Relaxed point defects in Cu2CdSiTe2Se2 (C2)

Each is one defect in a periodic cell, named by the atoms that it adds and removes. Nearby atoms may have rearranged, and its site needn't be the most stable one. Unless it was free, the lattice is the bulk crystal's, which may come from another functional.

Cu in place of one Se atom (Cd6Cu13Se11Si6Te12, charge +1), relaxed in r2SCAN+rVV10:
48
Lattice="-3.6326 8.883 -5.3158 3.6326 8.883 5.3158 5.3828 0 -10.5085" pbc="T T T"
Se 2.302 7.245 -13.717
Cu 2.909 8.819 -11.997
Te 1.169 10.564 -11.357
Cd 5.32 17.663 -10.487
Cd 5.479 5.635 -10.214
Te 3.348 7.507 -9.839
Te 3.244 13.45 -9.835
Cu 1.485 5.916 -9.106
Cu 1.434 11.77 -9.131
Se -0.373 7.307 -8.445
Se 5.934 10.268 -8.377
Cu 6.144 4.227 -8.122
Si 4.104 3.197 -7.982
Si 4.03 9.022 -7.933
Si 4.014 14.942 -7.903
Se 2.145 4.336 -7.425
Se 2.114 10.23 -7.419
Cu 0.25 8.868 -6.717
Cu 6.575 11.833 -6.66
Cu 6.745 6.081 -6.542
Te 4.751 7.532 -6.007
Te -1.581 10.521 -6.003
Te 4.744 13.483 -5.967
Cd 2.648 5.789 -5.257
Cd 2.667 11.71 -5.264
Cd 2.711 17.705 -5.255
Te 0.57 7.549 -4.559
Te 0.587 13.552 -4.591
Te 6.872 10.527 -4.494
Cu -0.988 11.771 -3.888
Cu -1.191 5.852 -3.8
Cu 5.076 8.813 -3.817
Se 3.249 4.324 -3.106
Se 3.235 10.223 -3.115
Si 1.319 3.137 -2.608
Si 1.316 9 -2.633
Si 1.368 14.96 -2.616
Se 5.764 7.319 -2.08
Se -0.605 10.236 -2.128
Se -0.554 4.354 -2.032
Cu 3.886 5.97 -1.461
Cu 3.916 11.829 -1.461
Te 2.027 7.538 -0.694
Te 2.105 13.479 -0.703
Cd 0.001 11.744 -0.006
Te 4.244 10.568 0.746
Cu 2.416 8.932 1.389
Se 3.108 7.365 3.097

Cu in place of one Se atom (Cd6Cu13Se11Si6Te12, charge -1), loosely relaxed in r2SCAN+rVV10:
48
Lattice="-3.6326 8.883 -5.3158 3.6326 8.883 5.3158 5.3828 0 -10.5085" pbc="T T T"
Cd 1.803 8.933 -15.74
Se 2.322 7.29 -13.701
Cu 3.031 8.809 -11.942
Te 1.223 10.585 -11.438
Cd 5.263 11.721 -10.568
Te 3.224 13.54 -9.889
Te 3.495 7.4 -9.847
Cd 5.675 5.301 -9.55
Cu 1.49 11.733 -9.154
Cu 1.466 6.001 -9.136
Se -0.315 7.467 -8.385
Se 5.927 10.243 -8.437
Si 3.694 3.366 -8.277
Si 4.047 8.947 -7.936
Si 4.032 14.962 -7.919
Cu 5.753 3.653 -7.522
Se 1.778 4.298 -7.424
Se 2.163 10.211 -7.39
Cu 7.063 5.574 -7.096
Cu 6.627 11.828 -6.745
Cu 0.193 9.008 -6.561
Te 4.904 7.321 -6.166
Te 4.81 13.509 -5.999
Te -1.527 10.783 -5.783
Cd 2.716 0.015 -5.286
Cd 2.693 5.752 -5.333
Cd 2.813 11.661 -5.234
Te 6.708 10.412 -4.598
Te 0.821 13.572 -4.564
Te 0.612 7.501 -4.539
Cu 5.025 8.607 -3.937
Cu -1.174 5.842 -3.714
Cu -1.22 12.507 -3.539
Se 3.276 4.303 -3.133
Se 3.242 10.087 -3.106
Si 1.308 8.923 -2.568
Si 1.466 15.045 -2.605
Si 1.321 3.17 -2.535
Se -0.565 10.263 -2.237
Se 5.781 7.322 -2.058
Se -0.493 4.411 -1.891
Cu 3.895 5.939 -1.443
Cu 3.669 11.701 -1.383
Te 1.973 7.421 -0.641
Te 2.011 13.51 -0.642
Te 4.23 10.548 0.843
Cu 2.424 8.838 1.428
Se 3.209 7.394 3.213

Cu in place of one Se atom (Cd6Cu13Se11Si6Te12, charge -3), loosely relaxed in r2SCAN+rVV10:
48
Lattice="-3.6326 8.883 -5.3158 3.6326 8.883 5.3158 5.3828 0 -10.5085" pbc="T T T"
Cd 1.875 8.882 -15.536
Se 2.378 7.229 -13.586
Cu 3.034 8.903 -11.957
Te 0.886 10.176 -11.277
Te 2.962 13.331 -10.705
Cd 5.151 11.693 -10.601
Cd 5.52 5.512 -9.968
Te 3.42 7.546 -9.812
Cu 1.421 11.732 -9.334
Cu 1.572 5.991 -8.953
Se 5.887 10.372 -8.388
Se -0.271 7.395 -8.241
Si 4.053 14.648 -8.097
Si 4.018 9.061 -7.893
Si 3.879 2.983 -7.819
Cu 5.694 4.157 -7.788
Cu 7.081 5.987 -7.593
Se 2.133 10.36 -7.419
Se 1.944 4.22 -7.321
Cu 6.609 11.875 -6.592
Cu 0.242 9.09 -6.53
Te 4.931 7.428 -6.178
Te -1.537 10.816 -5.756
Te 4.866 13.582 -5.813
Cd 2.81 5.739 -5.319
Cd 2.92 11.709 -5.225
Cd 2.482 17.353 -5.228
Te 0.715 7.511 -4.576
Te 6.826 10.411 -4.504
Te 0.901 13.625 -4.529
Cu 5.113 8.628 -3.899
Cu -1.136 5.902 -3.804
Se 3.274 4.278 -3.11
Se 3.281 10.121 -3.118
Si 1.32 3.126 -2.566
Si 1.331 8.972 -2.608
Si 1.469 15.041 -2.513
Se -0.538 10.258 -2.319
Se 5.775 7.131 -2.157
Se -0.517 4.388 -2.023
Cu 3.852 5.907 -1.424
Cu 3.728 11.742 -1.387
Te 1.99 7.518 -0.678
Te 1.973 13.444 -0.607
Te 4.232 10.523 0.819
Cu 2.194 4.069 1.262
Cu 2.318 8.936 1.421
Se 3.351 7.593 3.216

Cu in place of one Se atom (Cd6Cu13Se11Si6Te12, charge -2, atomic moments summing to 0.6 μB), loosely relaxed in r2SCAN+rVV10:
48
Lattice="-3.6326 8.883 -5.3158 3.6326 8.883 5.3158 5.3828 0 -10.5085" pbc="T T T"
Cd 1.867 8.95 -15.598
Se 2.332 7.223 -13.681
Cu 3.004 8.849 -11.992
Te 0.935 10.204 -11.255
Cd 5.175 11.662 -10.613
Te 3.037 13.403 -10.45
Cd 5.598 5.568 -9.924
Te 3.429 7.501 -9.849
Cu 1.438 11.717 -9.27
Cu 1.556 5.948 -9.044
Se 5.891 10.33 -8.401
Se -0.248 7.366 -8.256
Si 4.012 14.774 -8.09
Si 4.027 9.017 -7.921
Si 3.882 3.005 -7.777
Cu 5.677 4.222 -7.686
Cu 7.114 5.979 -7.497
Se 1.923 4.227 -7.362
Se 2.145 10.296 -7.416
Cu 6.609 11.867 -6.636
Cu 0.24 9.064 -6.533
Te 4.912 7.414 -6.176
Te 4.812 13.545 -5.938
Te -1.514 10.836 -5.77
Cd 2.757 5.753 -5.34
Cd 2.868 11.684 -5.241
Cd 2.52 17.393 -5.199
Te 0.659 7.495 -4.564
Te 6.832 10.466 -4.495
Te 0.873 13.599 -4.52
Cu 5.104 8.672 -3.929
Cu -1.167 5.845 -3.803
Se 3.28 4.295 -3.134
Se 3.261 10.12 -3.131
Si 1.33 3.149 -2.569
Si 1.315 8.962 -2.612
Si 1.481 15.03 -2.524
Se -0.574 10.233 -2.306
Se 5.77 7.186 -2.171
Se -0.51 4.4 -1.988
Cu 3.896 5.888 -1.424
Cu 3.728 11.73 -1.402
Te 2.046 7.52 -0.691
Te 1.968 13.421 -0.627
Te 4.239 10.535 0.817
Cu 2.168 4.03 1.324
Cu 2.343 8.929 1.422
Se 3.377 7.596 3.212

Cu in place of one Te atom (Cd6Cu13Se12Si6Te11, charge -1), relaxed in r2SCAN+rVV10:
48
Lattice="-3.6326 8.883 -5.3158 3.6326 8.883 5.3158 5.3828 0 -10.5085" pbc="T T T"
Se 2.196 7.279 -13.778
Cu 2.953 8.807 -12.096
Cu 1.369 10.783 -11.374
Cd 5.26 5.955 -10.583
Cd 5.323 11.752 -10.538
Cd -0.187 9.52 -9.864
Te 3.159 7.68 -9.834
Te 3.118 13.361 -9.845
Cu 1.544 5.819 -9.065
Cu 1.323 11.599 -9.099
Se 5.95 4.437 -8.552
Se -0.342 7.219 -8.406
Se 5.967 10.23 -8.436
Si 4.271 2.952 -7.875
Si 4.049 9.052 -7.869
Si 3.895 14.939 -7.906
Se 2.262 4.221 -7.427
Se 2.198 10.281 -7.25
Cu 6.572 5.836 -6.708
Cu 0.279 8.865 -6.743
Cu 6.6 11.816 -6.749
Te -1.547 10.538 -6.051
Te 4.801 7.543 -5.978
Te 4.819 13.507 -6.015
Cd 2.684 5.772 -5.333
Cd 8.942 8.84 -5.264
Cd 2.794 11.786 -5.137
Te 0.598 7.555 -4.556
Te 6.886 10.556 -4.554
Te 0.641 13.512 -4.6
Cu -1.273 5.946 -3.9
Cu -1.218 11.898 -3.915
Cu 5.164 8.805 -3.764
Se 3.252 4.347 -3.12
Se 3.264 10.209 -3.066
Si 1.314 3.143 -2.654
Si 1.319 9.03 -2.625
Si 1.368 14.932 -2.635
Se -0.587 4.371 -2.187
Se -0.642 10.282 -2.195
Se 5.858 7.435 -1.924
Cu 4.002 5.981 -1.47
Cu 3.981 11.816 -1.383
Te 2.084 7.557 -0.725
Te 2.09 13.433 -0.713
Te 4.326 10.476 0.77
Cu 2.474 8.829 1.456
Se 3.079 7.237 3.176

Cu in place of one Te atom (Cd6Cu13Se12Si6Te11, charge -3), loosely relaxed in r2SCAN+rVV10:
48
Lattice="-3.6326 8.883 -5.3158 3.6326 8.883 5.3158 5.3828 0 -10.5085" pbc="T T T"
Se 2.348 7.544 -13.538
Cu 2.663 8.991 -11.693
Cu 1.474 11.119 -11.379
Cd -0.068 9.282 -10.586
Cd 5.346 11.727 -10.526
Cd 5.351 17.68 -10.453
Te 2.888 12.884 -10.202
Te 3.247 7.566 -9.7
Cu 1.414 5.845 -9.077
Cu 1.169 11.29 -9.025
Se 5.911 4.475 -8.712
Se -0.421 7.306 -8.475
Se 6.003 10.19 -8.414
Si 3.918 15.079 -8.168
Si 4.208 3.04 -7.91
Si 4.109 8.981 -7.789
Se 2.18 4.268 -7.433
Se 2.192 10.157 -7.209
Cu 6.548 5.756 -6.767
Cu 0.219 8.794 -6.701
Cu 6.512 11.843 -6.732
Te 4.793 13.623 -6.092
Te -1.55 10.525 -6.015
Te 4.909 7.526 -5.854
Cd 2.806 5.715 -5.322
Cd 2.848 11.865 -5.237
Te 6.888 10.566 -4.559
Te 0.627 13.489 -4.554
Te 0.71 7.52 -4.548
Cu -1.277 6.111 -3.807
Cu -1.239 11.855 -3.826
Cu 5.152 8.887 -3.634
Se 3.299 4.259 -3.099
Se 3.248 10.323 -3.082
Si 1.337 3.085 -2.665
Si 1.338 9.079 -2.649
Si 1.375 14.95 -2.618
Se -0.602 4.307 -2.273
Se -0.642 10.215 -2.14
Se 5.852 7.527 -1.813
Cu 4.041 5.972 -1.444
Cu 3.907 11.857 -1.293
Te 2.13 7.599 -0.751
Te 2.058 13.526 -0.615
Cd -0.077 5.959 -0.258
Te 4.446 10.412 0.746
Cu 2.562 8.833 1.488
Se 3.071 7.224 3.238

Cu in place of one Te atom (Cd6Cu13Se12Si6Te11, charge -2, atomic moments summing to 0.6 μB), relaxed in r2SCAN+rVV10:
48
Lattice="-3.6326 8.883 -5.3158 3.6326 8.883 5.3158 5.3828 0 -10.5085" pbc="T T T"
Se 2.261 7.436 -13.608
Cu 2.586 8.977 -11.772
Cu 1.507 11.178 -11.337
Cd 5.32 11.727 -10.556
Cd -0.009 9.318 -10.487
Cd 5.337 17.696 -10.503
Te 2.97 13.095 -10.043
Te 3.259 7.581 -9.755
Cu 1.451 5.868 -9.06
Cu 1.268 11.39 -8.998
Se 5.944 4.485 -8.69
Se -0.404 7.301 -8.48
Se 5.995 10.209 -8.435
Si 3.92 14.989 -8.005
Si 4.239 3.086 -7.888
Si 4.106 8.991 -7.829
Se 2.188 4.28 -7.426
Se 2.195 10.151 -7.211
Cu 6.551 5.779 -6.766
Cu 0.216 8.798 -6.709
Cu 6.545 11.807 -6.722
Te -1.545 10.532 -6.022
Te 4.804 13.555 -6.033
Te 4.886 7.543 -5.896
Cd 2.759 5.763 -5.319
Cd 2.81 11.816 -5.206
Te 0.632 13.487 -4.568
Te 0.648 7.527 -4.538
Te 6.902 10.576 -4.516
Cu -1.309 6.045 -3.85
Cu -1.225 11.856 -3.842
Cu 5.161 8.868 -3.68
Se 3.291 4.276 -3.119
Se 3.237 10.28 -3.075
Si 1.341 3.085 -2.676
Si 1.304 9.063 -2.629
Si 1.377 14.95 -2.634
Se -0.601 4.294 -2.269
Se -0.709 10.206 -2.143
Se 5.855 7.463 -1.867
Cu 4.02 5.951 -1.454
Cu 3.927 11.836 -1.315
Te 2.125 7.59 -0.744
Te 2.061 13.488 -0.66
Cd -0.064 5.944 -0.25
Te 4.467 10.406 0.733
Cu 2.553 8.847 1.472
Se 3.074 7.232 3.213

Cu in place of one Cd atom (Cd5Cu13Se12Si6Te12, charge -1), relaxed in r2SCAN+rVV10:
48
Lattice="-3.6326 8.883 -5.3158 3.6326 8.883 5.3158 5.3828 0 -10.5085" pbc="T T T"
Se 2.311 7.275 -13.699
Cu 2.987 8.808 -11.944
Te 1.199 10.538 -11.306
Te 3.445 7.443 -9.85
Te 3.284 13.499 -9.832
Cu 1.546 5.92 -9.103
Cu 1.485 11.82 -9.107
Se 5.908 4.424 -8.552
Se -0.355 7.294 -8.459
Se 5.958 10.247 -8.377
Si 4.095 3.149 -7.928
Si 4.054 8.981 -7.944
Si 4.027 14.952 -7.885
Se 2.152 4.317 -7.398
Se 2.151 10.217 -7.429
Cu 6.575 5.856 -6.741
Cu 0.268 8.858 -6.733
Cu 6.632 11.852 -6.684
Te 4.806 7.565 -5.971
Te -1.529 10.538 -6.017
Te 4.777 13.481 -5.961
Cd 2.695 5.829 -5.261
Cd 2.696 11.706 -5.261
Cd 2.697 17.721 -5.261
Te 0.614 13.476 -4.555
Te 0.585 7.563 -4.544
Te 6.921 10.537 -4.5
Cu -1.19 5.853 -3.779
Cu 5.123 8.86 -3.783
Cu -1.243 11.849 -3.827
Se 3.243 4.32 -3.122
Se 3.241 10.219 -3.092
Si 1.3 3.151 -2.591
Si 1.34 8.98 -2.576
Si 1.367 14.953 -2.637
Se 5.751 7.294 -2.062
Se -0.564 10.244 -2.141
Se -0.516 4.423 -1.968
Cu 3.86 5.918 -1.409
Cu 3.912 11.817 -1.41
Te 1.952 7.439 -0.67
Te 2.113 13.498 -0.691
Cu 0.005 5.817 -0.008
Cd 0.007 11.744 -0.007
Cd 0.006 17.678 -0.007
Te 4.195 10.538 0.789
Cu 2.402 8.808 1.424
Se 3.082 7.275 3.177

Cu in place of one Si atom (Cd6Cu13Se12Si5Te12, charge -3), loosely relaxed in r2SCAN+rVV10:
48
Lattice="-3.6326 8.883 -5.3158 3.6326 8.883 5.3158 5.3828 0 -10.5085" pbc="T T T"
Se 2.31 7.331 -13.694
Cu 2.923 8.86 -11.901
Te 1.158 10.554 -11.278
Cd -0.833 8.867 -10.568
Cd 5.231 11.731 -10.534
Cd 5.478 5.711 -10.361
Te 3.337 7.493 -9.796
Te 3.214 13.523 -9.786
Cu 1.453 5.91 -9.065
Cu 1.471 11.748 -9.086
Se -0.409 7.313 -8.425
Se 5.911 10.238 -8.421
Se 6.066 4.302 -8.325
Cu 4.039 3.165 -7.881
Si 4.04 8.976 -7.883
Si 4.039 14.983 -7.881
Se 2.012 4.303 -7.44
Se 2.169 10.237 -7.341
Cu 6.622 5.911 -6.703
Cu 0.262 8.872 -6.72
Cu 6.61 11.748 -6.676
Te 4.739 7.495 -5.968
Te -1.533 10.546 -6.018
Te 4.863 13.52 -5.98
Cd 2.601 5.712 -5.403
Cd 8.913 8.869 -5.193
Cd 2.845 11.73 -5.228
Te 0.604 7.553 -4.553
Te 0.714 13.473 -4.579
Te 6.921 10.554 -4.483
Cu 5.156 8.859 -3.862
Cu -1.227 5.904 -3.833
Cu -1.139 11.853 -3.845
Se 3.251 4.339 -3.138
Se 3.27 10.21 -3.089
Si 1.348 3.125 -2.628
Si 1.348 9.015 -2.628
Si 1.347 14.958 -2.627
Se -0.574 10.211 -2.166
Se -0.554 4.34 -2.117
Se 5.768 7.331 -2.068
Cu 3.922 5.904 -1.422
Cu 3.835 11.852 -1.41
Te 2.09 7.553 -0.702
Te 1.981 13.472 -0.675
Te 4.23 10.543 0.763
Cu 2.433 8.871 1.466
Se 3.103 7.313 3.174

Cu in place of one Si atom (Cd6Cu13Se12Si5Te12, charge -2, atomic moments summing to 0.8 μB), loosely relaxed in r2SCAN+rVV10:
48
Lattice="-3.6326 8.883 -5.3158 3.6326 8.883 5.3158 5.3828 0 -10.5085" pbc="T T T"
Se 2.304 7.343 -13.703
Cu 2.926 8.861 -11.909
Te 1.185 10.577 -11.248
Cd -0.841 8.883 -10.56
Cd 5.237 11.734 -10.547
Cd 5.45 5.714 -10.381
Te 3.308 7.506 -9.782
Te 3.221 13.521 -9.778
Cu 1.448 5.885 -9.058
Cu 1.486 11.758 -9.046
Se -0.397 7.307 -8.429
Se 5.911 10.237 -8.443
Se 6.069 4.273 -8.346
Cu 4.039 3.167 -7.88
Si 4.04 8.997 -7.881
Si 4.039 14.991 -7.881
Se 2.008 4.273 -7.419
Se 2.167 10.236 -7.319
Cu 6.63 5.883 -6.707
Cu 0.26 8.865 -6.719
Cu 6.595 11.757 -6.715
Te 4.77 7.504 -5.981
Te -1.528 10.543 -6.021
Te 4.858 13.519 -5.986
Cd 2.628 5.715 -5.383
Cd 8.92 8.885 -5.203
Cd 2.84 11.735 -5.216
Te 0.61 7.539 -4.56
Te 0.717 13.481 -4.581
Te 6.894 10.577 -4.512
Cu 5.152 8.86 -3.856
Cu -1.114 11.851 -3.852
Cu -1.233 5.912 -3.831
Se 3.255 4.339 -3.133
Se 3.262 10.202 -3.084
Si 1.348 3.125 -2.628
Si 1.348 8.993 -2.627
Si 1.348 14.957 -2.627
Se -0.567 10.203 -2.172
Se -0.558 4.339 -2.123
Se 5.773 7.342 -2.061
Cu 3.926 5.912 -1.424
Cu 3.81 11.85 -1.404
Te 2.084 7.539 -0.694
Te 1.978 13.479 -0.673
Te 4.224 10.541 0.765
Cu 2.435 8.865 1.465
Se 3.092 7.306 3.176

Cd in place of one Se atom (Cd7Cu12Se11Si6Te12, charge -2), relaxed in r2SCAN+rVV10:
48
Lattice="-3.6326 8.883 -5.3158 3.6326 8.883 5.3158 5.3828 0 -10.5085" pbc="T T T"
Se 2.288 7.298 -13.556
Cu 3.007 8.874 -11.826
Te 1.045 10.432 -11.272
Cd 5.23 11.642 -10.586
Cd 5.322 17.629 -10.376
Te 3.53 7.419 -9.778
Te 3.288 13.532 -9.82
Cu 1.461 11.797 -9.179
Cu 1.589 5.962 -9.023
Se -0.339 7.26 -8.395
Se 5.895 10.273 -8.366
Si 4.008 9 -7.921
Si 4.001 3.345 -7.815
Si 4.016 14.913 -7.749
Cd 6.449 4.29 -7.597
Se 2.13 10.274 -7.408
Se 1.892 4.273 -7.329
Cu 0.271 8.892 -6.724
Cu 6.653 11.765 -6.639
Cu 6.965 6.468 -6.219
Te -1.601 10.499 -6.061
Te 4.716 7.543 -5.949
Te 4.911 13.485 -5.851
Cd 2.636 5.726 -5.275
Cd 2.839 11.708 -5.264
Cd 2.662 17.597 -5.204
Te 0.781 13.539 -4.672
Te 0.579 7.525 -4.594
Te 6.933 10.549 -4.413
Cu -1.052 11.936 -4.06
Cu -1.283 5.932 -3.861
Cu 5.154 8.838 -3.784
Se 3.227 4.28 -3.113
Se 3.222 10.164 -3.139
Si 1.279 3.059 -2.713
Si 1.382 14.932 -2.651
Si 1.306 8.953 -2.632
Se -0.606 10.264 -2.298
Se -0.573 4.299 -2.232
Se 5.715 7.287 -2.039
Cu 3.784 5.975 -1.465
Cu 3.685 11.765 -1.436
Te 1.844 7.429 -0.725
Te 1.934 13.464 -0.674
Cd 0.262 4.971 0.352
Te 4.174 10.468 0.691
Cu 2.283 8.874 1.302
Se 3.235 7.481 3.059

Cd in place of one Se atom (Cd7Cu12Se11Si6Te12, charge -4), loosely relaxed in r2SCAN+rVV10:
48
Lattice="-3.6326 8.883 -5.3158 3.6326 8.883 5.3158 5.3828 0 -10.5085" pbc="T T T"
Cd 1.838 8.808 -15.55
Se 2.401 7.248 -13.546
Cu 2.956 9.007 -12.014
Te 0.846 10.263 -11.287
Cd 5.038 11.815 -10.574
Te 2.859 13.49 -10.579
Te 3.239 7.712 -9.801
Cd 5.47 5.903 -9.648
Cu 1.413 11.752 -9.318
Cu 1.623 5.906 -8.971
Se -0.337 7.219 -8.37
Se 5.862 10.361 -8.433
Cd 6.361 3.898 -8.071
Si 4.091 14.656 -8.054
Si 3.979 3.091 -7.859
Si 3.95 9.142 -7.876
Se 2.115 10.441 -7.38
Se 1.937 4.21 -7.31
Cu 6.505 6.402 -7.236
Cu 0.385 8.862 -6.755
Cu 6.664 11.795 -6.651
Te 4.69 7.662 -5.954
Te -1.474 10.45 -6.045
Te 4.958 13.52 -5.83
Cd 2.733 5.705 -5.308
Cd 2.947 11.751 -5.166
Cd 2.454 17.428 -5.223
Te 0.688 7.525 -4.568
Te 0.846 13.535 -4.565
Te 6.884 10.427 -4.487
Cu -0.755 11.716 -4.027
Cu -1.094 5.884 -3.682
Cu 5.116 8.799 -3.678
Se 3.235 4.248 -3.115
Se 3.274 10.219 -3.02
Si 1.289 3.113 -2.545
Si 1.417 8.904 -2.544
Si 1.361 14.952 -2.53
Se -0.465 10.223 -2.229
Se 5.792 7.135 -2.11
Se -0.473 4.396 -1.882
Cu 3.898 5.843 -1.456
Cu 3.686 11.808 -1.265
Te 2.084 7.427 -0.64
Te 1.924 13.486 -0.536
Te 4.159 10.511 0.864
Cu 2.277 8.859 1.468
Se 3.232 7.488 3.252

Cd in place of one Se atom (Cd7Cu12Se11Si6Te12, charge -1, atomic moments summing to 0.6 μB), loosely relaxed in r2SCAN+rVV10:
48
Lattice="-3.6326 8.883 -5.3158 3.6326 8.883 5.3158 5.3828 0 -10.5085" pbc="T T T"
Cd 1.741 8.822 -15.697
Se 2.301 7.28 -13.615
Cu 3.025 8.81 -11.85
Te 1.046 10.332 -11.197
Cd 5.242 11.62 -10.559
Te 3.593 7.356 -9.806
Te 3.252 13.47 -9.828
Cu 1.43 11.756 -9.138
Cu 1.627 5.93 -9.03
Se -0.297 7.241 -8.36
Se 5.905 10.259 -8.35
Si 4.039 8.947 -7.934
Si 4.032 14.912 -7.815
Si 3.892 3.152 -7.68
Cd 6.091 4.432 -7.72
Se 2.148 10.205 -7.423
Se 1.864 4.238 -7.313
Cu 0.255 8.894 -6.701
Cu 6.63 11.78 -6.626
Cu 6.982 6.387 -6.242
Te 4.739 7.501 -5.954
Te -1.555 10.558 -6.025
Te 4.877 13.498 -5.885
Cd 2.615 5.739 -5.28
Cd 2.806 11.715 -5.327
Cd 2.624 17.51 -5.18
Te 0.563 7.536 -4.576
Te 0.778 13.554 -4.635
Te 6.911 10.548 -4.405
Cu -1.194 12.112 -4.032
Cu -1.247 5.896 -3.833
Cu 5.117 8.843 -3.801
Se 3.192 10.201 -3.184
Se 3.234 4.297 -3.122
Si 1.307 3.062 -2.701
Si 1.26 9.036 -2.669
Si 1.407 14.934 -2.617
Se -0.676 10.328 -2.304
Se -0.552 4.298 -2.171
Se 5.737 7.271 -2.086
Cu 3.823 5.951 -1.462
Cu 3.642 11.738 -1.428
Te 1.979 7.576 -0.75
Te 1.929 13.45 -0.648
Cd 0.591 5.175 0.167
Te 4.208 10.47 0.708
Cu 2.323 8.896 1.384
Se 3.26 7.481 3.111

Cd in place of one Se atom (Cd7Cu12Se11Si6Te12, charge -3, atomic moments summing to 0.5 μB), loosely relaxed in r2SCAN+rVV10:
48
Lattice="-3.6326 8.883 -5.3158 3.6326 8.883 5.3158 5.3828 0 -10.5085" pbc="T T T"
Cd 1.795 8.783 -15.554
Se 2.369 7.214 -13.565
Cu 2.909 8.936 -11.994
Te 0.842 10.227 -11.251
Te 3.023 13.417 -10.566
Cd 5.203 11.758 -10.514
Te 3.294 7.655 -9.796
Cd 5.587 5.926 -9.718
Cu 1.445 11.775 -9.339
Cu 1.594 5.912 -8.996
Se 5.889 10.334 -8.353
Se -0.335 7.24 -8.346
Cd 6.291 3.925 -8.063
Si 4.012 14.704 -8.028
Si 3.98 2.971 -7.856
Si 3.946 9.122 -7.869
Se 2.02 4.213 -7.351
Se 2.095 10.417 -7.397
Cu 6.572 6.355 -7.214
Cu 0.336 8.893 -6.717
Cu 6.681 11.854 -6.616
Te 4.705 7.588 -5.993
Te -1.533 10.485 -6.011
Te 4.89 13.519 -5.844
Cd 2.705 5.696 -5.292
Cd 2.84 11.791 -5.201
Te 0.662 7.526 -4.559
Te 6.842 10.403 -4.5
Te 0.751 13.583 -4.55
Cu -0.721 11.679 -3.975
Cu -1.119 5.859 -3.699
Cu 5.068 8.76 -3.739
Se 3.26 4.253 -3.11
Se 3.255 10.233 -3.086
Si 1.392 8.955 -2.594
Si 1.292 3.151 -2.542
Si 1.372 14.965 -2.517
Se -0.515 10.201 -2.172
Se 5.76 7.197 -2.073
Se -0.461 4.44 -1.868
Cu 3.88 5.867 -1.471
Cu 3.775 11.803 -1.339
Te 2.103 7.522 -0.688
Te 2.005 13.471 -0.573
Cd 6.038 8.572 0.15
Te 4.15 10.573 0.859
Cu 2.315 8.886 1.465
Se 3.25 7.507 3.239

Cd in place of one Te atom (Cd7Cu12Se12Si6Te11, charge +2), relaxed in r2SCAN+rVV10:
48
Lattice="-3.6326 8.883 -5.3158 3.6326 8.883 5.3158 5.3828 0 -10.5085" pbc="T T T"
Se 2.249 7.306 -13.749
Cu 3.136 8.674 -12.044
Cd 1.35 10.532 -11.136
Te 3.289 13.504 -9.889
Te 3.239 7.595 -9.79
Cu 1.475 5.88 -9.088
Cu 1.571 11.984 -8.823
Se 5.964 4.346 -8.393
Se -0.35 7.264 -8.389
Se 6.031 10.258 -8.413
Si 4.068 3.115 -7.886
Si 4.106 9.079 -7.907
Si 4.005 14.933 -7.881
Se 2.168 4.338 -7.383
Se 2.144 10.227 -7.401
Cu 6.598 5.945 -6.745
Cu 0.263 8.862 -6.716
Cu 6.616 11.849 -6.724
Te 4.81 7.604 -5.993
Te -1.502 10.557 -6.033
Te 4.802 13.489 -5.967
Cd 2.68 5.914 -5.307
Cd 2.695 11.755 -5.244
Cd 2.741 17.59 -5.19
Te 0.606 13.507 -4.57
Te 0.569 7.595 -4.538
Te 6.922 10.576 -4.496
Cu -1.199 11.849 -3.854
Cu -1.237 5.944 -3.823
Cu 5.124 8.905 -3.817
Se 3.257 4.395 -3.177
Se 3.249 10.262 -3.118
Si 1.383 3.125 -2.637
Si 1.346 9.038 -2.619
Si 1.337 14.939 -2.617
Se -0.535 4.331 -2.17
Se 5.789 7.355 -2.082
Se -0.596 10.283 -2.125
Cu 3.948 5.935 -1.437
Cu 3.915 11.858 -1.442
Te 2.11 7.572 -0.71
Te 2.119 13.507 -0.686
Cd -0.006 5.848 -0.04
Cd 0.047 11.773 -0.001
Te 4.365 10.552 0.701
Cu 2.545 8.892 1.42
Se 3.093 7.316 3.159
Cd 3.62 8.863 5.252

Cd in place of one Te atom (Cd7Cu12Se12Si6Te11, charge -2), relaxed in r2SCAN+rVV10:
48
Lattice="-3.6326 8.883 -5.3158 3.6326 8.883 5.3158 5.3828 0 -10.5085" pbc="T T T"
Se 2.328 7.515 -13.63
Cu 3.441 8.707 -11.966
Cd 1.61 10.676 -11.385
Cd 5.385 11.758 -10.475
Cd -0.427 9.337 -10.197
Te 2.935 12.914 -10.075
Te 3.178 7.645 -9.73
Cu 1.425 5.827 -9.122
Cu 1.081 11.365 -8.963
Se 5.9 4.458 -8.688
Se -0.409 7.248 -8.409
Se 5.979 10.185 -8.403
Si 3.86 15.123 -8.121
Si 4.176 3.02 -8.028
Si 4.075 9.017 -7.779
Se 2.207 4.255 -7.46
Se 2.178 10.196 -7.184
Cu 6.487 11.895 -6.791
Cu 6.503 5.686 -6.714
Cu 0.232 8.818 -6.7
Te 4.776 13.647 -6.115
Te -1.56 10.536 -6.039
Te 4.874 7.507 -5.884
Cd 2.778 5.715 -5.329
Cd 8.975 8.815 -5.208
Cd 2.848 11.888 -5.22
Te 6.867 10.571 -4.653
Te 0.719 7.532 -4.555
Te 0.643 13.519 -4.575
Cu -1.23 11.907 -3.905
Cu -1.255 6.103 -3.814
Cu 5.198 8.848 -3.685
Se 3.263 4.326 -3.072
Se 3.339 10.314 -3.117
Si 1.456 9.075 -2.689
Si 1.294 3.161 -2.626
Si 1.336 14.937 -2.601
Se -0.619 4.386 -2.198
Se -0.439 10.341 -2.21
Se 5.852 7.601 -1.771
Cu 4.052 6.038 -1.432
Cu 3.91 11.88 -1.35
Te 2.124 7.609 -0.743
Te 2.079 13.535 -0.626
Cd -0.107 6.03 -0.179
Te 4.235 10.52 0.801
Cu 2.486 8.777 1.518
Se 3.018 7.18 3.244
